Relaxed structures from a DFT study of Ru(EtCp)2 adsorbed on Ru(0001) precovered with 7.5 O per nm²

They can include metastable forms and reference structures, such as a clean host or a free molecule. Learned potentials proposed many of the starting structures, and made any amorphous part.

A slab (C14H18O12Ru101), relaxed in rev-vdW-DF2 with the first 50 atoms held:
145
Lattice="13.5531 0 0 -6.7765 11.7373 0 0 0 27.5" pbc="T T F"
Ru 0 1.565 6
Ru 2.711 1.565 6
Ru 5.421 1.565 6
Ru 8.132 1.565 6
Ru 10.842 1.565 6
Ru -1.355 3.912 6
Ru 1.355 3.912 6
Ru 4.066 3.912 6
Ru 6.777 3.912 6
Ru 9.487 3.912 6
Ru -2.711 6.26 6
Ru 0 6.26 6
Ru 2.711 6.26 6
Ru 5.421 6.26 6
Ru 8.132 6.26 6
Ru -4.066 8.607 6
Ru -1.355 8.607 6
Ru 1.355 8.607 6
Ru 4.066 8.607 6
Ru 6.776 8.607 6
Ru -5.421 10.955 6
Ru -2.711 10.955 6
Ru 0 10.955 6
Ru 2.711 10.955 6
Ru 5.421 10.955 6
Ru 1.355 0.782 8.138
Ru 4.066 0.782 8.138
Ru 6.777 0.782 8.138
Ru 9.487 0.782 8.138
Ru 12.198 0.782 8.138
Ru 0 3.13 8.138
Ru 2.711 3.13 8.138
Ru 5.421 3.13 8.138
Ru 8.132 3.13 8.138
Ru 10.843 3.13 8.138
Ru -1.355 5.477 8.138
Ru 1.355 5.477 8.138
Ru 4.066 5.477 8.138
Ru 6.777 5.477 8.138
Ru 9.487 5.477 8.138
Ru -2.711 7.825 8.138
Ru 0 7.825 8.138
Ru 2.711 7.825 8.138
Ru 5.421 7.825 8.138
Ru 8.132 7.825 8.138
Ru -4.066 10.172 8.138
Ru -1.355 10.172 8.138
Ru 1.355 10.172 8.138
Ru 4.066 10.172 8.138
Ru 6.777 10.172 8.138
Ru -5.421 10.956 10.25
Ru 0.019 1.563 10.29
Ru 2.712 1.573 10.255
Ru 5.418 1.551 10.279
Ru 8.141 1.579 10.273
Ru 10.837 1.571 10.285
Ru -1.356 3.902 10.281
Ru 1.368 3.918 10.261
Ru 4.053 3.896 10.3
Ru 6.791 3.91 10.276
Ru 9.486 3.903 10.257
Ru 8.125 6.247 10.288
Ru -2.71 6.28 10.299
Ru 0.016 6.264 10.259
Ru 2.698 6.25 10.3
Ru 5.434 6.267 10.258
Ru -4.057 8.6 10.253
Ru -1.344 8.596 10.255
Ru 1.344 8.597 10.3
Ru 4.082 8.613 10.261
Ru 6.767 8.594 10.296
Ru -2.719 10.946 10.317
Ru 5.407 10.95 10.281
Ru -0.012 10.956 10.285
Ru 2.722 10.954 10.255
Ru 1.339 0.738 12.396
Ru 4.15 0.741 12.401
Ru 6.69 0.733 12.401
Ru 9.49 0.768 12.396
Ru 12.198 0.839 12.388
Ru -0.064 3.093 12.389
Ru 5.391 3.112 12.365
Ru 10.932 3.139 12.391
Ru 2.754 3.16 12.442
Ru 4.02 5.445 12.382
Ru -1.379 5.485 12.37
Ru 6.773 5.516 12.445
Ru 9.525 5.492 12.374
Ru -2.763 7.807 12.429
Ru 0.061 7.838 12.446
Ru 2.665 7.796 12.383
Ru 8.114 7.767 12.383
Ru -4.105 10.15 12.447
Ru 1.314 10.144 12.366
Ru 4.101 10.166 12.425
Ru 6.736 10.17 12.362
Ru -1.346 10.262 12.397
Ru 8.145 3.132 12.477
Ru 1.401 5.501 12.471
Ru 5.461 7.841 12.452
O 2.801 1.525 13.606
O 8.069 1.48 13.623
O 1.283 3.853 13.629
O 6.691 3.909 13.633
O 4.021 8.569 13.638
O -1.342 8.703 13.595
O 2.68 10.912 13.611
O 9.647 3.978 13.652
O -0.065 6.229 13.652
O 5.348 6.24 13.651
O -4.146 8.527 13.681
O -5.536 10.926 13.679
H 5.49 11.689 14.267
C 12.194 1.031 14.664
H 9.969 1.114 15.126
H 0.821 1.399 15.218
C 10.985 1.36 15.417
C -0.232 1.508 15.467
H 5.665 9.025 15.546
H 2.833 9.763 15.678
H 3.475 7.414 16.286
C 5.597 9.568 16.488
Ru 12.215 0.018 16.596
C 11.356 2.087 16.585
C -0.762 2.163 16.611
H 8.521 2.291 16.561
H 1.748 7.708 16.587
C 2.99 9.493 16.733
C 2.765 7.984 16.903
H 7.751 9.986 16.973
C 4.369 9.91 17.154
C 6.701 10.083 17.238
H 10.364 3.806 17.308
H 2.248 10.06 17.318
H -0.174 2.651 17.386
C 9.003 2.143 17.539
C 10.414 2.73 17.558
H 9.022 1.063 17.747
H 2.897 7.674 17.951
H 8.372 2.629 18.296
C 4.734 10.647 18.334
C 6.167 10.757 18.385
H 10.846 2.671 18.57
H 4.036 11.047 19.066
H 6.744 11.255 19.16

A slab (C14H18O12Ru101), relaxed in rev-vdW-DF2 with the first 50 atoms held:
145
Lattice="13.5531 0 0 -6.7765 11.7373 0 0 0 27.5" pbc="T T F"
Ru 0 1.565 6
Ru 2.711 1.565 6
Ru 5.421 1.565 6
Ru 8.132 1.565 6
Ru 10.842 1.565 6
Ru -1.355 3.912 6
Ru 1.355 3.912 6
Ru 4.066 3.912 6
Ru 6.777 3.912 6
Ru 9.487 3.912 6
Ru -2.711 6.26 6
Ru 0 6.26 6
Ru 2.711 6.26 6
Ru 5.421 6.26 6
Ru 8.132 6.26 6
Ru -4.066 8.607 6
Ru -1.355 8.607 6
Ru 1.355 8.607 6
Ru 4.066 8.607 6
Ru 6.776 8.607 6
Ru -5.421 10.955 6
Ru -2.711 10.955 6
Ru 0 10.955 6
Ru 2.711 10.955 6
Ru 5.421 10.955 6
Ru 1.355 0.782 8.138
Ru 4.066 0.782 8.138
Ru 6.777 0.782 8.138
Ru 9.487 0.782 8.138
Ru 12.198 0.782 8.138
Ru 0 3.13 8.138
Ru 2.711 3.13 8.138
Ru 5.421 3.13 8.138
Ru 8.132 3.13 8.138
Ru 10.843 3.13 8.138
Ru -1.355 5.477 8.138
Ru 1.355 5.477 8.138
Ru 4.066 5.477 8.138
Ru 6.777 5.477 8.138
Ru 9.487 5.477 8.138
Ru -2.711 7.825 8.138
Ru 0 7.825 8.138
Ru 2.711 7.825 8.138
Ru 5.421 7.825 8.138
Ru 8.132 7.825 8.138
Ru -4.066 10.172 8.138
Ru -1.355 10.172 8.138
Ru 1.355 10.172 8.138
Ru 4.066 10.172 8.138
Ru 6.777 10.172 8.138
Ru -1.333 3.924 10.248
Ru 6.775 3.924 10.243
Ru 2.708 10.939 10.242
Ru 0.01 1.569 10.271
Ru 2.7 1.562 10.267
Ru 5.414 1.567 10.277
Ru 8.142 1.57 10.287
Ru 10.836 1.558 10.29
Ru 1.353 3.897 10.286
Ru 4.07 3.926 10.293
Ru 9.488 3.906 10.288
Ru 8.114 6.245 10.305
Ru -2.692 6.263 10.263
Ru -0.012 6.255 10.302
Ru 2.722 6.253 10.252
Ru 5.436 6.253 10.254
Ru -4.056 8.609 10.256
Ru -1.368 8.599 10.295
Ru 1.357 8.615 10.255
Ru 4.062 8.601 10.321
Ru 6.767 8.607 10.289
Ru 0.024 10.938 10.284
Ru 5.409 10.935 10.278
Ru -5.41 10.967 10.268
Ru -2.725 10.958 10.287
Ru 6.751 0.736 12.347
Ru 12.216 0.768 12.348
Ru 5.444 3.142 12.344
Ru 4.128 0.793 12.408
Ru 9.489 0.862 12.428
Ru 8.213 3.098 12.445
Ru -0.003 3.169 12.447
Ru 2.75 3.161 12.369
Ru 1.345 5.424 12.382
Ru 4.02 5.45 12.431
Ru 6.848 5.47 12.448
Ru 9.46 5.485 12.38
Ru -2.665 7.824 12.434
Ru -0.039 7.827 12.373
Ru 2.696 7.792 12.434
Ru 8.102 7.797 12.369
Ru 5.437 7.91 12.404
Ru 4.149 10.147 12.404
Ru 6.686 10.124 12.399
Ru -4.072 10.157 12.407
Ru -1.355 10.189 12.355
Ru 1.354 10.174 12.398
Ru 1.352 0.795 12.472
Ru 10.758 3.065 12.451
Ru -1.318 5.5 12.455
O 5.443 6.342 13.598
O -4.086 8.573 13.63
O 1.279 8.6 13.64
O -5.489 10.876 13.624
O 2.8 10.963 13.606
O -0.078 1.565 13.658
O 2.794 1.667 13.66
O 6.753 3.829 13.662
O -1.389 3.915 13.653
O -2.751 6.236 13.65
O 2.638 6.181 13.687
O 9.475 2.336 13.843
C 5.388 0.066 14.248
H 4.463 0.706 14.438
C 6.672 0.635 14.774
H 6.965 1.687 14.752
H -2.341 9.782 14.805
C -1.457 10.42 14.811
H 0.036 8.1 15.587
C -0.293 10.189 15.627
C 0.517 11.366 15.586
H 1.878 0.484 15.914
H -4.252 9.763 16.136
H 1.479 11.49 16.077
C -0.007 8.901 16.344
Ru 5.314 0.174 16.43
H 7.575 10.042 16.387
H 2.154 9.079 16.482
H 3.578 2.515 16.654
C -4.982 10.244 16.802
C 2.028 0.013 16.899
H -0.866 8.658 16.992
C 1.291 8.911 17.144
C 3.988 1.705 17.255
C 3.372 0.415 17.434
H 1.263 0.46 17.562
H 1.439 7.945 17.645
H -4.923 9.758 17.788
H 1.287 9.696 17.916
C 5.23 1.731 17.964
H 5.926 2.565 18.008
C -2.516 11.38 18.261
C 5.402 0.45 18.583
H -2.679 10.353 18.579
H 6.252 0.142 19.187

A slab (C14H18O12Ru101, net moment 0.3 μB), relaxed in rev-vdW-DF2 with the first 50 atoms held:
145
Lattice="13.5531 0 0 -6.7765 11.7373 0 0 0 27.5" pbc="T T F"
Ru 0 1.565 6
Ru 2.711 1.565 6
Ru 5.421 1.565 6
Ru 8.132 1.565 6
Ru 10.842 1.565 6
Ru -1.355 3.912 6
Ru 1.355 3.912 6
Ru 4.066 3.912 6
Ru 6.777 3.912 6
Ru 9.487 3.912 6
Ru -2.711 6.26 6
Ru 0 6.26 6
Ru 2.711 6.26 6
Ru 5.421 6.26 6
Ru 8.132 6.26 6
Ru -4.066 8.607 6
Ru -1.355 8.607 6
Ru 1.355 8.607 6
Ru 4.066 8.607 6
Ru 6.776 8.607 6
Ru -5.421 10.955 6
Ru -2.711 10.955 6
Ru 0 10.955 6
Ru 2.711 10.955 6
Ru 5.421 10.955 6
Ru 1.355 0.782 8.138
Ru 4.066 0.782 8.138
Ru 6.777 0.782 8.138
Ru 9.487 0.782 8.138
Ru 12.198 0.782 8.138
Ru 0 3.13 8.138
Ru 2.711 3.13 8.138
Ru 5.421 3.13 8.138
Ru 8.132 3.13 8.138
Ru 10.843 3.13 8.138
Ru -1.355 5.477 8.138
Ru 1.355 5.477 8.138
Ru 4.066 5.477 8.138
Ru 6.777 5.477 8.138
Ru 9.487 5.477 8.138
Ru -2.711 7.825 8.138
Ru 0 7.825 8.138
Ru 2.711 7.825 8.138
Ru 5.421 7.825 8.138
Ru 8.132 7.825 8.138
Ru -4.066 10.172 8.138
Ru -1.355 10.172 8.138
Ru 1.355 10.172 8.138
Ru 4.066 10.172 8.138
Ru 6.777 10.172 8.138
Ru 1.373 3.919 10.249
Ru 5.417 1.548 10.28
Ru 0.02 1.561 10.296
Ru 2.707 1.575 10.256
Ru 8.149 1.579 10.276
Ru 10.834 1.567 10.285
Ru -1.356 3.902 10.289
Ru 4.052 3.895 10.299
Ru 6.79 3.908 10.276
Ru 9.48 3.905 10.25
Ru 8.125 6.246 10.287
Ru -2.711 6.277 10.298
Ru 0.015 6.258 10.255
Ru 2.697 6.252 10.301
Ru 5.435 6.268 10.259
Ru -4.058 8.6 10.254
Ru -1.345 8.597 10.251
Ru 1.348 8.599 10.302
Ru 4.08 8.614 10.263
Ru 6.768 8.599 10.299
Ru -2.721 10.947 10.314
Ru 5.41 10.948 10.281
Ru -5.419 10.958 10.258
Ru -0.006 10.955 10.286
Ru 2.72 10.954 10.266
Ru 12.192 0.838 12.332
Ru 4.151 0.74 12.402
Ru 6.692 0.733 12.403
Ru 1.327 0.754 12.424
Ru 9.508 0.775 12.429
Ru -0.072 3.069 12.401
Ru 5.39 3.112 12.364
Ru 10.94 3.113 12.403
Ru 2.753 3.158 12.442
Ru 4.019 5.444 12.38
Ru -1.381 5.478 12.367
Ru 6.773 5.515 12.443
Ru 9.526 5.488 12.373
Ru -2.764 7.804 12.424
Ru 0.053 7.833 12.425
Ru 2.66 7.794 12.39
Ru 5.465 7.842 12.45
Ru 8.115 7.764 12.384
Ru -4.101 10.146 12.444
Ru 1.314 10.143 12.379
Ru 4.115 10.181 12.441
Ru 6.717 10.171 12.379
Ru -1.348 10.262 12.389
Ru 8.143 3.13 12.477
Ru 1.395 5.493 12.459
O 2.81 1.527 13.608
O 8.065 1.48 13.625
O 1.276 3.847 13.625
O 6.688 3.909 13.632
O 9.654 3.973 13.643
O -0.065 6.223 13.645
O 5.348 6.239 13.648
O 4.027 8.572 13.626
O -1.342 8.701 13.591
O 2.685 10.914 13.614
O -4.144 8.523 13.68
O -5.538 10.923 13.662
H 1.126 7.412 15.156
H 2.74 5.672 15.3
H -0.039 9.846 15.412
H -2.487 5.722 15.71
H -1.59 7.26 15.731
C 1.513 8.243 15.741
H 4.515 7.341 15.918
C 0.886 9.527 15.889
C 3.157 5.717 16.319
H 3.953 4.961 16.375
C -2.12 6.53 16.361
C 3.707 7.106 16.635
C 2.696 8.211 16.555
H -3.002 7.029 16.791
C 1.678 10.298 16.799
H -0.386 5.388 16.982
H 2.355 5.433 17.017
H 1.476 11.318 17.114
C 2.784 9.486 17.212
C -1.203 5.967 17.445
H 4.169 7.115 17.636
Ru 0.904 8.504 17.813
H 3.571 9.784 17.901
H -1.768 5.247 18.066
H -1.992 8.765 18.175
C -0.606 6.999 18.36
C -1.118 8.314 18.639
H 1.186 5.933 19.206
C 0.565 6.826 19.178
C -0.273 8.94 19.614
C 0.77 8.017 19.949
H -0.403 9.938 20.025
H 1.572 8.188 20.662

A slab (C14H18O12Ru101), relaxed in rev-vdW-DF2 with the first 50 atoms held:
145
Lattice="13.5531 0 0 -6.7765 11.7373 0 0 0 27.5" pbc="T T F"
Ru 0 1.565 6
Ru 2.711 1.565 6
Ru 5.421 1.565 6
Ru 8.132 1.565 6
Ru 10.842 1.565 6
Ru -1.355 3.912 6
Ru 1.355 3.912 6
Ru 4.066 3.912 6
Ru 6.777 3.912 6
Ru 9.487 3.912 6
Ru -2.711 6.26 6
Ru 0 6.26 6
Ru 2.711 6.26 6
Ru 5.421 6.26 6
Ru 8.132 6.26 6
Ru -4.066 8.607 6
Ru -1.355 8.607 6
Ru 1.355 8.607 6
Ru 4.066 8.607 6
Ru 6.776 8.607 6
Ru -5.421 10.955 6
Ru -2.711 10.955 6
Ru 0 10.955 6
Ru 2.711 10.955 6
Ru 5.421 10.955 6
Ru 1.355 0.782 8.138
Ru 4.066 0.782 8.138
Ru 6.777 0.782 8.138
Ru 9.487 0.782 8.138
Ru 12.198 0.782 8.138
Ru 0 3.13 8.138
Ru 2.711 3.13 8.138
Ru 5.421 3.13 8.138
Ru 8.132 3.13 8.138
Ru 10.843 3.13 8.138
Ru -1.355 5.477 8.138
Ru 1.355 5.477 8.138
Ru 4.066 5.477 8.138
Ru 6.777 5.477 8.138
Ru 9.487 5.477 8.138
Ru -2.711 7.825 8.138
Ru 0 7.825 8.138
Ru 2.711 7.825 8.138
Ru 5.421 7.825 8.138
Ru 8.132 7.825 8.138
Ru -4.066 10.172 8.138
Ru -1.355 10.172 8.138
Ru 1.355 10.172 8.138
Ru 4.066 10.172 8.138
Ru 6.777 10.172 8.138
Ru 10.848 1.567 10.247
Ru 5.42 6.264 10.245
Ru -4.048 8.613 10.249
Ru 1.36 8.604 10.247
Ru -0.004 1.556 10.307
Ru 2.706 1.57 10.279
Ru 5.436 1.564 10.258
Ru 8.114 1.552 10.302
Ru -1.369 3.906 10.302
Ru 1.361 3.901 10.263
Ru 4.068 3.912 10.257
Ru 6.768 3.908 10.287
Ru 9.49 3.917 10.253
Ru -0.008 6.245 10.266
Ru -2.711 6.264 10.272
Ru 2.725 6.261 10.326
Ru 8.143 6.255 10.286
Ru -1.367 8.589 10.295
Ru 4.065 8.593 10.252
Ru 6.768 8.617 10.323
Ru -2.716 10.941 10.297
Ru 2.713 10.933 10.326
Ru -5.404 10.95 10.252
Ru 0.017 10.961 10.259
Ru 5.427 10.96 10.262
Ru 0.005 7.806 12.339
Ru 9.448 0.74 12.394
Ru 4.039 0.755 12.37
Ru 12.174 0.798 12.423
Ru 1.393 0.856 12.379
Ru 0.04 3.117 12.376
Ru 2.654 3.096 12.364
Ru 5.47 3.092 12.438
Ru 8.081 3.139 12.376
Ru 10.828 3.088 12.422
Ru 9.423 5.441 12.422
Ru -1.318 5.468 12.387
Ru 1.345 5.461 12.355
Ru 4.068 5.486 12.426
Ru 6.814 5.49 12.37
Ru 2.701 7.8 12.42
Ru 8.109 7.815 12.375
Ru -2.681 7.872 12.448
Ru -1.393 10.133 12.381
Ru 4.068 10.144 12.429
Ru -4.003 10.18 12.444
Ru 6.765 10.187 12.423
Ru 6.82 0.795 12.467
Ru 5.473 7.804 12.451
Ru 1.372 10.185 12.463
O 4 3.863 13.596
O -2.699 6.245 13.614
O -0.064 10.912 13.648
O -5.375 11.056 13.618
O 5.367 1.506 13.659
O 10.781 1.527 13.675
O 9.404 3.873 13.667
O 5.524 6.206 13.682
O 1.288 8.532 13.666
O -4.14 8.572 13.664
O 4.071 8.567 13.672
O 5.428 10.967 13.673
C -0.041 4.695 14.359
H -1.03 5.209 14.434
H -0.707 2.552 14.849
C 0.095 3.291 14.821
C 1.188 5.396 14.806
H 1.332 6.477 14.818
H 2.166 1.241 15.168
C 1.358 3.161 15.514
C 2.001 4.438 15.507
H 2.982 4.652 15.921
C 1.915 1.874 16.041
H 10.707 2.686 16.077
H 10.238 5.198 16.122
H 3.987 2.471 16.337
H 9.003 3.062 16.346
H 1.119 1.327 16.574
Ru 0.075 4.651 16.551
C 10.005 3.146 16.788
C 3.157 2.035 16.913
C 10.347 4.611 17.05
H -1.502 7.028 17.182
H 3.491 1.056 17.282
C -1.838 4.848 17.623
C -1.139 6.105 17.633
H 10.016 2.555 17.716
H 2.959 2.68 17.782
H 9.613 5.037 17.76
C -0.995 3.897 18.296
C 0.112 5.936 18.31
H -1.222 2.845 18.448
H 0.862 6.705 18.476
C 0.202 4.564 18.717
H 1.034 4.108 19.248

A slab (C14H18O12Ru101), relaxed in rev-vdW-DF2 with the first 50 atoms held:
145
Lattice="13.5531 0 0 -6.7765 11.7373 0 0 0 27.5" pbc="T T F"
Ru 0 1.565 6
Ru 2.711 1.565 6
Ru 5.421 1.565 6
Ru 8.132 1.565 6
Ru 10.842 1.565 6
Ru -1.355 3.912 6
Ru 1.355 3.912 6
Ru 4.066 3.912 6
Ru 6.777 3.912 6
Ru 9.487 3.912 6
Ru -2.711 6.26 6
Ru 0 6.26 6
Ru 2.711 6.26 6
Ru 5.421 6.26 6
Ru 8.132 6.26 6
Ru -4.066 8.607 6
Ru -1.355 8.607 6
Ru 1.355 8.607 6
Ru 4.066 8.607 6
Ru 6.776 8.607 6
Ru -5.421 10.955 6
Ru -2.711 10.955 6
Ru 0 10.955 6
Ru 2.711 10.955 6
Ru 5.421 10.955 6
Ru 1.355 0.782 8.138
Ru 4.066 0.782 8.138
Ru 6.777 0.782 8.138
Ru 9.487 0.782 8.138
Ru 12.198 0.782 8.138
Ru 0 3.13 8.138
Ru 2.711 3.13 8.138
Ru 5.421 3.13 8.138
Ru 8.132 3.13 8.138
Ru 10.843 3.13 8.138
Ru -1.355 5.477 8.138
Ru 1.355 5.477 8.138
Ru 4.066 5.477 8.138
Ru 6.777 5.477 8.138
Ru 9.487 5.477 8.138
Ru -2.711 7.825 8.138
Ru 0 7.825 8.138
Ru 2.711 7.825 8.138
Ru 5.421 7.825 8.138
Ru 8.132 7.825 8.138
Ru -4.066 10.172 8.138
Ru -1.355 10.172 8.138
Ru 1.355 10.172 8.138
Ru 4.066 10.172 8.138
Ru 6.777 10.172 8.138
Ru 9.481 3.907 10.249
Ru 5.417 1.549 10.28
Ru 0.018 1.561 10.293
Ru 2.708 1.574 10.255
Ru 8.148 1.578 10.276
Ru 10.835 1.567 10.283
Ru -1.355 3.904 10.29
Ru 1.373 3.921 10.251
Ru 4.053 3.894 10.299
Ru 6.789 3.909 10.276
Ru 2.697 6.25 10.3
Ru 8.126 6.246 10.287
Ru -2.709 6.277 10.299
Ru 0.016 6.26 10.258
Ru 5.435 6.268 10.259
Ru -4.058 8.6 10.254
Ru -1.344 8.597 10.256
Ru 1.345 8.597 10.302
Ru 4.081 8.614 10.262
Ru 6.766 8.597 10.299
Ru -2.72 10.947 10.313
Ru 5.408 10.947 10.28
Ru -5.42 10.957 10.257
Ru -0.008 10.956 10.287
Ru 2.72 10.953 10.263
Ru 12.191 0.839 12.331
Ru 4.148 0.739 12.398
Ru 6.688 0.732 12.409
Ru 1.322 0.753 12.416
Ru 9.515 0.768 12.425
Ru -0.072 3.068 12.4
Ru 5.391 3.111 12.364
Ru 10.941 3.115 12.4
Ru 2.751 3.158 12.441
Ru 4.018 5.442 12.379
Ru -1.379 5.48 12.371
Ru 6.774 5.513 12.443
Ru 9.527 5.491 12.373
Ru -2.765 7.804 12.426
Ru 0.061 7.834 12.443
Ru 2.661 7.793 12.385
Ru 8.115 7.765 12.384
Ru -4.102 10.146 12.44
Ru 1.316 10.144 12.37
Ru 4.107 10.181 12.445
Ru 6.712 10.166 12.375
Ru -1.349 10.261 12.395
Ru 8.145 3.136 12.469
Ru 1.399 5.494 12.469
Ru 5.462 7.841 12.453
O 2.797 1.526 13.602
O 8.092 1.49 13.609
O 1.275 3.843 13.625
O 6.691 3.908 13.636
O 9.653 3.972 13.639
O -0.064 6.225 13.648
O 5.346 6.236 13.645
O 4.019 8.569 13.628
O -1.343 8.692 13.592
O 2.67 10.906 13.627
O -4.144 8.528 13.682
O -5.546 10.921 13.657
H 0.442 11.236 15.406
H 6.625 2.141 15.625
H -4.809 11.731 15.671
C -0.533 11.654 15.651
C 5.935 1.316 15.783
H -1.816 9.827 15.927
C -1.727 10.911 15.945
C 4.556 1.423 16.156
H -4.198 9.373 16.213
C 3.998 0.102 16.261
H 4.004 2.349 16.312
C -4.21 11.524 16.575
C -4.457 10.082 17.014
H 2.21 0.492 17.344
H -5.518 9.929 17.255
Ru 5.639 0.333 17.713
H -3.86 9.828 17.904
H 5.507 3.697 17.967
C 5.592 3.901 19.044
H 1.253 10.917 18.972
H 7.725 1.864 19.094
C 0.334 11.443 19.215
C 6.947 1.129 19.281
H 6.659 4.032 19.277
H 5.089 4.854 19.256
H -1.14 9.773 19.541
C -0.931 10.84 19.514
C 5.58 1.419 19.621
H 3.891 2.709 19.667
C 4.906 0.155 19.764
C 4.974 2.77 19.865
H 3.856 0.029 20.018
H 5.074 3.004 20.941
